Relaxed surfaces of Ir3TeGe2 (P21/c)

Miller indices refer to the conventional cell with roughly a = 11.1 Å, b = 6.4 Å, c = 5.7 Å, beta = 83.6°. A slab's termination, or an adsorbate's site, needn't be the most stable one. Unless it was free, the lattice is the bulk crystal's, which may come from another functional.

A (100) slab (8 Ge, 12 Ir and 4 Te atoms), relaxed in r2SCAN+rVV10:
24
Lattice="5.717 0 0 0 6.4414 0 0 0 23.2958" pbc="T T F"
Te 1.144 3.605 6.984
Te 4.003 6.057 6.984
Ir 0.062 1.366 7.674
Ir 2.92 1.854 7.674
Ir 2.848 4.592 8.994
Ir 5.706 5.07 8.994
Ge 1.739 0.405 9.181
Ge 4.597 2.816 9.181
Ge 1.114 3.675 10.74
Ge 3.972 5.987 10.74
Ir 5.715 1.338 10.857
Ir 2.857 1.882 10.857
Ir 2.86 4.559 12.439
Ir 0.002 5.103 12.439
Ge 1.745 0.454 12.555
Ge 4.603 2.767 12.555
Ge 1.12 3.626 14.115
Ge 3.979 6.036 14.115
Ir 0.011 1.372 14.302
Ir 2.869 1.849 14.302
Ir 2.797 4.587 15.622
Ir 5.655 5.075 15.622
Te 1.714 0.384 16.312
Te 4.573 2.836 16.312
